Relaxed surfaces of Li2Si4O9 (P21/c)

Miller indices refer to the conventional cell with roughly a = 12.9 Å, b = 6.0 Å, c = 4.9 Å, beta = 102.4°. A slab's termination, or an adsorbate's site, needn't be the most stable one. Unless it was free, the lattice is the bulk crystal's, which may come from another functional.

A (100) slab (4 Li, 18 O and 8 Si atoms), relaxed in r2SCAN:
30
Lattice="4.86 0 0 0 5.9806 0 0 0 25.0835" pbc="T T F"
Li 2.388 0.711 7.38
Li 4.818 2.279 7.38
O 0.561 0.57 7.52
O 2.991 2.42 7.52
O 0.86 3.946 7.992
O 3.29 5.025 7.992
Si 2.448 3.639 8.349
Si 0.018 5.332 8.349
O 2.56 3.466 9.963
O 0.13 5.505 9.963
O 3.055 1.028 10.907
O 0.625 1.962 10.907
Si 4.606 0.612 11.084
Si 2.176 2.378 11.084
O 0 0 12.542
O 2.43 2.99 12.542
Si 2.684 3.602 13.999
Si 0.254 5.368 13.999
O 4.235 4.018 14.177
O 1.805 4.953 14.177
O 4.73 0.476 15.121
O 2.3 2.515 15.121
Si 4.842 0.649 16.734
Si 2.412 2.341 16.734
O 1.57 0.956 17.091
O 4 2.035 17.091
O 1.869 3.56 17.563
O 4.299 5.411 17.563
Li 0.042 3.701 17.704
Li 2.472 5.27 17.704

A (011) slab (12 Li, 54 O and 24 Si atoms), relaxed in r2SCAN:
90
Lattice="7.7063 0 0 1.7457 12.7563 0 0 0 26.1111" pbc="T T F"
O 1.782 12.358 7.396
O 2.55 9.294 7.801
O 6.744 12.31 8.018
Li 4.194 6.276 8.388
Si 3.994 9.431 8.398
Si 8.369 12.068 8.398
O 5.8 5.483 8.542
O 8.172 7.78 8.499
O 4.592 10.869 8.518
Li 6.46 7.246 8.584
O 4.76 8.15 8.8
Si 1.257 9.086 8.844
O 2.833 0.715 8.945
O 8.229 10.502 8.99
Si 5.523 12.116 8.996
Li 1.118 6.195 9.32
O 6.433 2.994 9.402
Si 2.284 1.952 9.7
O 6.68 0.276 9.77
O 3.19 3.211 9.822
Si 6.338 4.623 9.759
O 2.994 5.878 9.806
Si 6.944 1.75 10.271
O 2.102 8.821 10.292
O 0.904 1.943 10.396
O 7.692 5.157 10.41
O 5.862 11.914 10.563
Si 3.506 4.639 10.654
Li 3.727 7.515 10.688
O 5.105 4.639 10.952
O 7.452 8.434 11.51
O 6.384 1.877 11.785
Si 1.337 8.705 11.761
O 3.649 11.469 11.824
Li 0.913 5.608 11.954
Si 5.255 11.567 12.019
O 2.716 4.522 12.082
O 4.993 7.594 12.127
O 1.418 10.187 12.434
Si 6.17 8.587 12.5
Li 5.793 5.579 12.607
O 1.949 7.482 12.575
O 5.801 10.173 12.58
Si 2.448 11.324 12.901
O 0 0 13.056
O 3.853 0 13.056
Si 7.004 1.432 13.21
O 3.651 2.584 13.531
O 7.503 5.275 13.536
Li 3.659 7.177 13.504
Si 3.282 4.169 13.611
O 8.034 2.57 13.677
O 4.459 5.162 13.984
O 6.736 8.235 14.03
Si 4.197 1.189 14.092
Li 8.539 7.148 14.157
O 5.803 1.287 14.287
O 3.068 10.879 14.326
Si 8.115 4.051 14.35
O 2 4.323 14.602
O 4.347 8.117 15.159
Li 5.725 5.241 15.423
O 3.59 0.842 15.548
Si 5.946 8.117 15.458
O 1.76 7.599 15.701
O 8.548 10.813 15.715
O 7.35 3.935 15.82
Si 2.508 11.006 15.841
O 6.458 6.878 16.305
O 6.262 9.545 16.289
O 2.772 12.48 16.341
Si 3.114 8.134 16.352
Si 7.168 10.804 16.411
O 3.019 9.763 16.709
Li 8.334 6.562 16.791
Si 3.929 0.641 17.115
O 1.223 2.254 17.121
O 6.619 12.041 17.166
Si 8.195 3.67 17.267
O 4.692 4.606 17.312
Li 2.992 5.51 17.527
O 4.86 1.887 17.594
O 1.28 4.976 17.612
O 3.652 7.273 17.569
Si 1.083 0.688 17.713
Si 5.458 3.325 17.714
Li 5.259 6.48 17.723
O 2.708 0.446 18.093
O 6.902 3.462 18.31
O 7.67 0.398 18.715

A (11-1) slab (12 Li, 54 O and 24 Si atoms), relaxed in r2SCAN:
90
Lattice="7.7063 0 0 -1.3192 12.6784 0 0 0 25.3072" pbc="T T F"
O 2.872 2.397 7.126
Li 2.929 6.313 7.197
O 3.304 8.188 7.485
O 4.515 5.663 7.903
Li 5.009 7.489 8.039
O 5.081 11.769 8.143
Si 3.608 2.103 8.432
O 1.534 5.472 8.401
O 0.378 2.904 8.494
O 4.192 0.542 8.636
Si 0.38 4.485 8.614
O 0.965 8.819 8.667
Si 2.623 8.842 8.745
Si 3.612 11.872 8.846
O 4.879 3.078 8.875
O 2.853 10.506 8.906
Si 5.046 4.678 8.988
O 6.702 4.982 9.206
Si 6.033 11.824 9.445
O 0.558 0.429 9.545
O 6.292 7.896 9.522
Si 1.014 1.974 9.676
Si -0.259 8.964 9.685
O -0.874 10.5 9.719
O 2.592 2.15 9.795
Li 2.674 6.175 9.888
O 3.143 8.111 10.096
O 4.401 5.141 10.453
O 4.543 12.031 10.452
Li -0.35 6.402 10.763
Li 4.909 7.975 10.811
O 0.293 2.536 11.034
O 0.407 8.79 11.209
O 1.505 5.963 11.455
Li 2.188 8.015 11.671
O 2.209 12.097 11.718
Si 4.973 5.091 11.984
Si 3.796 12.22 11.986
O 6.195 6.06 12.198
O 5.218 3.525 12.358
O 5.832 9.087 12.37
Si 0.877 2.411 12.539
O -0.094 11.015 12.511
Si -0.266 9.385 12.583
O 1.576 0.966 12.654
O 5.43 0.966 12.654
Si 2.1 5.226 12.724
O 1.928 3.596 12.796
Si 0.957 12.199 12.768
O 3.708 5.523 12.938
O 4.322 11.086 12.949
O 3.345 8.55 13.11
Si 5.744 2.39 13.321
Si 4.566 9.519 13.323
O 7.331 2.513 13.589
Li -0.354 6.595 13.636
O 0.329 8.648 13.852
O 1.427 5.821 14.098
O 1.541 12.074 14.274
Li 4.631 6.635 14.496
Li 2.184 8.208 14.544
O 4.997 2.579 14.855
O 5.139 9.469 14.854
O 6.397 6.499 15.211
Li -0.84 8.435 15.419
O -0.758 12.461 15.512
O 2.707 4.11 15.588
Si 2.093 5.646 15.622
Si 0.819 12.636 15.631
O 2.595 1.503 15.762
O 3.248 6.714 15.785
Si 3.507 2.787 15.862
O 2.838 9.628 16.101
Si 4.494 9.933 16.319
O 6.687 4.104 16.401
O 4.661 11.532 16.432
Si 5.928 2.738 16.461
O 0.869 5.791 16.64
Si 6.917 5.768 16.562
O 6.667 1.39 16.672
Si 1.454 10.125 16.693
O 1.456 11.706 16.813
O 0.3 9.138 16.906
Si 5.932 12.507 16.875
O 4.459 2.841 17.164
Li 4.531 7.121 17.268
O 5.025 8.947 17.405
O 6.236 6.422 17.822
Li 6.611 8.297 18.111
O -1.039 12.213 18.182

A (11-1) slab (20 Li, 90 O and 40 Si atoms), relaxed in r2SCAN:
150
Lattice="7.7063 0 0 -1.3192 12.6784 0 0 0 32.7884" pbc="T T F"
O 2.925 2.225 7.023
Li 2.944 6.348 7.223
O 3.327 8.183 7.633
O 4.574 5.671 7.803
Li 5.039 7.498 8.101
O 5.05 11.553 8.156
Si 3.626 2.035 8.366
O 0.376 2.932 8.371
O 1.502 5.486 8.409
Si 0.342 4.501 8.609
O 4.313 0.528 8.657
O 4.817 3.097 8.831
O 0.967 8.718 8.786
Si 5.001 4.691 8.937
Si 2.618 8.829 8.88
Si 3.603 11.797 8.871
O 2.729 10.505 8.984
O 6.663 4.961 9.239
O 0.452 0.423 9.374
Si 6.023 11.754 9.427
Si 0.981 1.943 9.526
O 6.288 7.915 9.638
O 2.559 2.061 9.682
Si -0.241 8.958 9.802
O -0.79 10.52 9.808
Li 2.562 6.218 9.93
O 3.148 8.149 10.255
O 4.286 5.211 10.359
O 4.539 11.911 10.46
Li -0.464 6.377 10.74
O 0.284 2.515 10.887
Li 4.946 7.902 10.961
O 0.43 8.828 11.327
O 1.36 5.942 11.438
Li 2.208 8.043 11.833
Si 4.845 5.14 11.899
O 2.22 12.067 11.877
Si 3.823 12.206 11.991
O 5.272 3.597 12.112
O 5.978 6.215 12.151
O 5.529 1.009 12.412
Si 0.861 2.379 12.392
O 1.486 0.906 12.54
O 5.858 9.131 12.504
O 1.948 3.528 12.643
Si 1.966 5.153 12.668
Si -0.234 9.37 12.719
O -0.011 10.98 12.791
O 3.568 5.508 12.885
Si 0.966 12.248 12.91
O 4.341 11.13 13.044
Si 5.744 2.449 13.109
O 7.332 2.57 13.422
O 3.421 8.547 13.352
Si 4.615 9.579 13.465
Li -0.566 6.654 13.614
O 0.321 8.528 13.943
O 1.187 5.629 14.046
Li 4.274 6.776 14.33
O 1.471 12.374 14.449
O 4.922 2.598 14.495
Li 2.119 8.366 14.765
O 5.225 9.612 14.997
O 6.041 6.628 15.238
Si 1.783 5.572 15.584
Li -0.752 8.479 15.562
O -0.863 12.49 15.741
O 2.161 4.02 15.844
O 2.934 6.65 15.754
Si 0.745 12.641 15.877
Si 5.479 2.808 16.007
O 6.482 4.066 16.046
O 2.887 9.643 16.207
Si 6.618 5.653 16.35
O 2.365 1.449 16.394
O 6.218 1.449 16.394
Si 4.498 9.923 16.439
O 0.523 5.933 16.581
O 4.634 11.51 16.743
Si 6.956 0.09 16.782
Si 2.665 2.935 16.911
O 1.249 11.556 16.945
O 4.273 3.086 17.048
O 0.476 8.926 17.034
Li 4.162 7.097 17.226
Si 1.627 10.004 17.205
O 5.075 8.948 17.55
O 5.891 5.964 17.791
Li 1.291 7.21 18.023
O 7.513 0.299 18.293
O 1.94 3.202 18.34
Li -0.864 8.8 18.458
O 2.223 9.947 18.743
O 3.089 7.048 18.846
Li 3.976 8.922 19.174
Si 6.501 5.997 19.323
O 5.104 0.328 19.366
O -0.011 7.029 19.436
Si 6.691 0.448 19.679
O 6.775 4.446 19.744
Si 2.444 3.328 19.878
O -0.158 10.068 19.903
O 3.421 4.596 19.997
Si 3.644 6.206 20.069
Si 1.444 10.423 20.121
O 1.462 12.048 20.145
O 3.243 1.991 20.249
O 5.259 6.445 20.284
Si 3.868 0.519 20.396
O 6.907 1.888 20.377
O 5.139 9.361 20.637
O 5.844 11.979 20.677
Si 7.293 3.37 20.798
O 1.19 3.509 20.911
Si 6.271 10.436 20.89
Li 1.202 7.533 20.955
O 2.05 9.634 21.35
O 2.98 6.748 21.461
Li 6.171 7.674 21.827
O 4.445 0.383 21.902
Li 3.874 9.2 22.049
O 6.577 3.665 22.329
O -0.876 10.365 22.429
O 0.262 7.427 22.533
Li 0.848 9.358 22.858
O 4.2 5.056 22.98
Si 3.651 6.618 22.986
O 2.17 0.837 23.107
O 4.828 7.661 23.15
Si 3.749 0.955 23.262
O 4.277 2.475 23.414
Si 5.093 3.822 23.362
O 4.453 10.615 23.549
O 0.681 5.071 23.804
Si -0.193 3.779 23.918
Si 0.792 6.747 23.908
Si 6.116 10.885 23.852
O 2.443 6.858 24.002
O 6.299 12.479 23.957
O 0.417 2.37 24.131
Si 3.068 11.075 24.18
Si 1.103 0.862 24.422
O 1.908 10.09 24.379
O 3.034 12.644 24.418
O 6.066 4.023 24.633
Li 6.077 8.078 24.687
O 6.542 9.905 24.986
O 0.083 7.393 25.155
Li 0.466 9.228 25.565
O 1.805 0.672 25.765

A (021) slab (20 Li, 90 O and 40 Si atoms), relaxed in r2SCAN with the first 58 atoms held:
150
Lattice="11.4125 0 0 2.3576 12.6575 0 0 0 27.4195" pbc="T T F"
Si 7.854 1.486 11.301
O 3.199 4.538 11.36
O 4.471 11.125 11.359
Si 10.813 1.466 11.472
O 0 0 11.695
O 11.498 5.262 11.685
O 2.272 7.396 11.706
Si 2.957 11.191 11.919
O 9.299 1.532 12.031
O 10.571 8.119 12.03
Si 5.916 11.171 12.09
O 11.693 2.581 12.222
O 5.408 7.343 12.163
O 6.682 1.488 12.412
O 7.93 8.08 12.372
Si 11.667 4.109 12.76
Li 12.137 6.982 12.799
O 3.56 2.501 12.91
Li 5.932 5.406 12.926
Si 3.228 4.086 12.953
Li 3.698 6.959 12.994
Si 6.403 8.279 12.967
O 6.071 9.864 13.011
O 5.994 12.512 12.96
Li 8.906 5.384 13.121
Si 9.376 8.257 13.161
O 1.701 4.286 13.548
O 2.949 10.877 13.508
O 9.35 9.785 13.698
Si 3.715 1.194 13.831
O 4.223 5.023 13.758
O 10.472 4.247 13.89
O 11.744 10.833 13.889
Si 6.674 1.175 14.002
O 7.359 4.97 14.215
O 9.545 7.104 14.236
O 9.631 12.366 14.225
Si 10.23 10.899 14.449
O 5.16 1.241 14.561
O 6.432 7.827 14.56
Si 13.189 10.879 14.62
O 12.681 7.051 14.693
O 7.554 2.289 14.752
O 2.543 1.197 14.942
O 3.791 7.788 14.903
Si 7.528 3.817 15.29
Li 7.998 6.69 15.329
O 10.833 2.21 15.44
Si 10.501 3.795 15.484
Li 1.793 5.114 15.456
Li 10.972 6.667 15.524
Si 2.264 7.987 15.497
O 1.932 9.572 15.541
O 13.268 12.22 15.49
Li 4.767 5.092 15.651
Si 5.237 7.965 15.691
O 10.222 10.585 16.038
O 8.974 3.994 16.078
O 2.099 7.597 7.344
O 4.398 9.089 7.271
Si 12.606 11.583 7.352
O 11.282 0.224 7.71
O 11.892 2.887 7.8
O 2.129 10.295 7.816
Si 2.842 8.863 7.888
Li 2.779 6.007 8.058
Li 5.857 6.036 8.313
Li 11.855 7.165 8.32
Si 5.59 9.147 8.31
Si 11.463 4.284 8.518
O 6.228 10.59 8.454
O 11.392 11.64 8.475
Si 0.336 1.459 8.577
O 1.23 5.292 8.752
O 8.725 11.385 8.764
O 10.012 4.57 8.877
O 6.204 7.885 8.945
O 7.145 5.077 8.962
O 4.43 0.412 9.107
O 1.918 1.203 9.096
O 4.237 5.661 9.219
Si 3.417 1.579 9.274
O 3.98 3.012 9.418
Si 7.254 11.505 9.352
O 3.304 8.59 9.495
Si 10.193 11.466 9.527
Li 8.02 6.74 9.609
O 9.739 7.474 9.554
O 10.86 1.744 9.871
O 12.121 8.32 9.863
Si 4.377 4.45 10.237
O 7.661 2.707 10.272
Si 7.346 4.33 10.348
O 10.263 10.087 10.341
Li 4.841 7.27 10.376
Si 10.558 8.492 10.43
O 7.764 0.081 10.491
Li 9.963 5.577 10.516
Li 1.661 5.711 10.743
Si 2.109 8.58 10.669
O 7.04 11.185 10.898
O 5.761 4.302 11.035
O 2.043 10.106 11.176
O 8.317 5.14 11.313
O 11.527 4.744 16.22
O 5.379 9.448 16.265
Si 11.064 0.903 16.352
O 6.287 3.885 16.386
Si 2.622 0.802 16.529
O 5.309 6.728 16.704
O 5.537 11.997 16.675
O 7.698 10.647 16.786
O 2.939 4.58 16.953
O 1.102 1.028 17.064
O 8.49 7.186 17.05
O 2.361 7.562 17.07
O 3.545 1.911 17.23
Si 6.109 10.563 17.213
O 11.165 7.67 17.307
Si 9.216 10.672 17.35
O 10.008 0.869 17.568
Li 3.7 6.27 17.721
Li 6.922 6.449 17.848
Si 3.356 3.361 17.911
Li 12.3 5.053 17.9
Si 9.612 7.75 18.042
O 3.4 10.697 17.962
Si 6.342 3.607 18.054
O 9.57 12.065 18.106
O 6.835 2.065 18.198
Si 12.551 7.687 18.185
O 9.485 9.381 18.281
O 4.772 3.732 18.59
O 7.229 4.744 18.682
Si 2.119 10.497 18.748
O 6.016 10.244 18.767
O 12.708 9.15 18.929
O 2.092 3.077 19.025
Li 8.997 5.112 18.957
Si 7.081 0.717 19.094
O 1.339 6.447 19.126
Si 10.038 0.585 19.161
Si 0.548 2.876 19.331
O 11.063 4.132 19.255
O 9.729 6.84 19.347
O 12.757 11.689 19.481
O 8.608 0.936 19.75
O 11.31 1.491 19.755
Li 11.202 6.019 20.033
O 5.967 0.543 20.205

A (11-1) slab (12 Li, 54 O and 24 Si atoms), relaxed in r2SCAN with the first 34 atoms held:
90
Lattice="7.7063 0 0 -1.3192 12.6784 0 0 0 25.7119" pbc="T T F"
Li 2.734 5.771 10.771
O 3.421 1.814 10.973
O -0.099 11.348 10.998
Li 0.589 7.39 11.201
O 3.65 8.484 11.535
O 4.52 5.588 11.584
Si 0.24 4.61 11.991
Li 5.423 7.492 11.992
O 0.599 3.046 12.214
O 1.408 5.665 12.182
O 5.264 11.505 12.215
Si -0.84 11.659 12.399
Si 3.947 1.881 12.504
O 4.982 3.101 12.641
O 1.271 8.637 12.723
Si 5.076 4.712 12.784
O 0.788 0.483 12.856
O 4.641 0.483 12.856
Si 2.888 8.932 12.928
O 6.692 5.007 12.989
O 2.982 10.543 13.071
Si 4.017 11.764 13.208
Si 1.097 1.985 13.313
O 2.699 2.139 13.497
O 6.556 7.979 13.53
O -0.342 10.598 13.497
Li 2.54 6.152 13.72
Si 0.018 9.034 13.72
O 3.444 8.056 14.128
O 4.313 5.161 14.177
Li -0.331 6.254 14.511
O 0.356 2.297 14.714
O 4.543 11.831 14.739
Li 5.23 7.873 14.941
O 3.129 11.038 7.128
Li 6.312 5.964 7.36
O 0.218 5.087 7.809
O 6.771 7.648 7.898
Li 0.783 7.058 8.27
O 0.691 11.112 8.42
Si 2.36 11.052 8.445
O 3.687 2.348 8.461
O 4.804 4.867 8.51
Si 3.625 3.918 8.732
O 0.392 2.555 8.85
Si 0.57 4.221 9.037
O 4.426 7.985 9.087
O 6.351 12.564 9.113
Si 7.196 1.34 9.238
Si 6.048 8.275 9.157
O 6.179 9.916 9.303
O 2.225 4.336 9.37
Si -0.517 11.125 9.433
O 2.634 12.45 9.376
Si 4.152 1.278 9.628
O 2.618 9.912 9.606
O 5.769 1.665 9.787
O 1.977 7.312 9.813
Si 3.123 8.429 9.933
Li 5.707 5.814 10.087
O -0.255 4.593 10.401
O 6.55 7.535 10.515
O 1.413 6.109 15.197
O 0.513 9.051 15.311
Li 2.257 7.83 15.625
Si 4.841 5.216 15.779
O 5.986 6.332 15.899
O 2.195 11.979 15.925
O 5.346 3.732 16.106
Si 3.811 12.367 16.084
O 5.33 1.194 16.336
Si 0.774 2.519 16.279
O 5.739 9.308 16.342
O 1.785 3.728 16.408
Si 0.767 12.304 16.473
O 1.613 1.08 16.599
Si 1.916 5.37 16.555
O 3.538 5.659 16.625
Si -0.313 9.424 16.675
O -0.135 11.089 16.862
Si 4.339 9.727 16.98
O 3.159 8.777 17.202
O 7.273 2.533 17.292
Si 5.603 2.592 17.266
O 4.277 11.297 17.251
Li -0.525 6.587 17.442
O 1.193 5.996 17.814
O 0.039 8.557 17.903
Li 1.652 7.68 18.352
O 4.835 2.607 18.584

A (22-1) slab (20 Li, 90 O and 40 Si atoms), relaxed in r2SCAN with the first 58 atoms held:
150
Lattice="11.4125 0 0 5.4917 13.0912 0 0 0 27.1429" pbc="T T F"
O 6.771 1.772 11.465
Si 6.849 3.344 11.75
Li 4.927 7.588 11.734
Si 9.808 3.392 11.915
Li 7.901 7.643 11.922
Si 10.662 6.327 12.082
O 10.688 4.71 12.177
Si 13.635 6.381 12.269
O 8.54 9.66 12.286
O 5.427 10.452 12.305
O 8.294 3.669 12.406
O 12.339 12.441 12.535
O 3.725 0.476 12.602
O 3.218 7.556 12.649
O 14.198 10.548 12.636
O 10.407 2.126 12.688
O 12.108 6.795 12.74
O 11.676 9.788 12.727
O 5.677 3.776 12.774
O 2.555 4.903 12.842
O 1.108 0.583 12.971
O 9.467 6.891 13.071
O 6.354 7.684 13.091
Si 12.672 10.962 13.107
O 15.618 12.633 13.2
Si 15.644 11.016 13.294
Si 11.007 0.86 13.461
Li 6.993 9.701 13.454
Si 2.553 0.908 13.627
Li 9.967 9.755 13.643
O 2.632 2.481 13.911
Si 2.71 4.053 14.196
Li 12.201 8.297 14.18
Si 5.669 4.101 14.361
Li 3.762 8.351 14.369
Si 6.523 7.036 14.528
O 6.549 5.419 14.623
Si 9.496 7.09 14.715
O 4.401 10.369 14.732
O 12.7 11.161 14.752
O 4.155 4.378 14.852
O 2.708 0.058 14.981
O 10.998 1.185 15.049
O 6.268 2.835 15.135
O 10.491 8.264 15.095
O 10.059 11.257 15.082
O 12.95 4.485 15.22
O 7.969 7.504 15.187
O 7.537 10.497 15.174
O 9.828 5.611 15.288
O 8.381 1.292 15.417
O 5.328 7.6 15.518
O 13.627 8.392 15.537
O 5.987 0.251 15.646
Si 8.532 11.671 15.554
Si 11.505 11.725 15.741
Si 6.868 1.569 15.908
Li 14.266 10.41 15.9
Li 4.934 5.431 7.315
O 13.292 8.239 7.881
O 11.175 9.842 7.901
O 9.092 7.966 8.017
O 6.536 12.098 8.096
O 15.248 12.945 8.183
O 6.403 5.81 8.252
O 3.549 6.038 8.287
Li 7.31 7.455 8.342
Li 3.568 7.897 8.378
O 13.59 10.882 8.4
Si 9.871 9.204 8.501
Si 12.704 9.511 8.575
O 1.198 2.751 8.835
Si 5.351 12.697 8.833
Si 14.374 12.021 9.171
Li 9.219 6.609 9.502
Li 12.463 7.205 9.495
Si 3.564 5.548 9.775
Si 6.455 5.669 9.845
O 3.464 3.93 9.901
O 9.437 9.872 9.866
O 15.873 11.456 9.929
O 11.352 0.747 9.993
Si 2.423 2.734 9.979
O 3.276 1.373 10.072
Si 11.553 2.335 10.051
O 12.489 9.179 10.129
O 6.795 9.95 10.222
O 13.442 12.825 10.199
O 10.116 3.057 10.324
O 7.554 6.733 10.336
O 4.333 8.882 10.346
O 6.757 4.136 10.353
O 4.956 5.99 10.538
O 10.777 12.909 10.533
O 13.693 6.196 10.619
O 10.59 6.992 10.636
Si 5.243 10.123 10.665
O 8.302 11.971 10.819
Si 8.234 10.371 10.891
Si 3.767 0.156 11.002
Si 6.724 0.191 11.169
O 1.29 2.74 11.181
Li 11.032 9.019 11.184
Li 14.033 8.973 11.307
Li 5.862 10.341 15.862
Si 9.827 1.746 16.031
O 9.868 3.287 16.338
Si 9.977 4.864 16.719
Li 11.003 9.09 16.692
O 4.167 2.335 16.796
Si 12.964 4.759 16.833
Li 7.895 9.013 16.821
Si 13.881 7.631 16.907
O 13.928 6.046 16.981
Si 5.413 7.955 17.148
O 11.734 11.024 17.17
O 8.558 11.837 17.171
O 11.471 5.175 17.271
O 10.124 0.931 17.434
O 6.059 9.385 17.392
O 6.692 1.88 17.507
O 3.826 8.209 17.597
O 8.872 5.434 17.712
O 14.974 11.424 17.651
O 2.04 3.537 17.755
O 5.788 4.324 17.845
O 6.253 6.815 17.839
Si 16.043 12.55 17.761
Si 5.37 2.804 17.876
Si 3.085 2.334 18.038
O 12.625 8.074 17.955
O 9.552 8.889 18.12
O 6.082 12.179 18.176
O 2.214 1.011 18.281
Li 13.162 11.456 18.38
Si 7.732 12.496 18.465
Li 9.599 10.881 18.588
Li 4.221 9.783 18.666
Si 5.785 5.618 18.922
O 4.323 2.486 19.131
Si 9.931 7.969 19.323
Si 12.63 8.881 19.32
Si 8.716 5.113 19.367
O 4.463 5.983 19.619
O 13.631 9.998 19.619
O 8.368 11.761 19.667
O 9.553 3.91 19.803
O 7.169 5.353 19.764
O 9.402 6.66 19.92
O 11.262 8.567 20.085
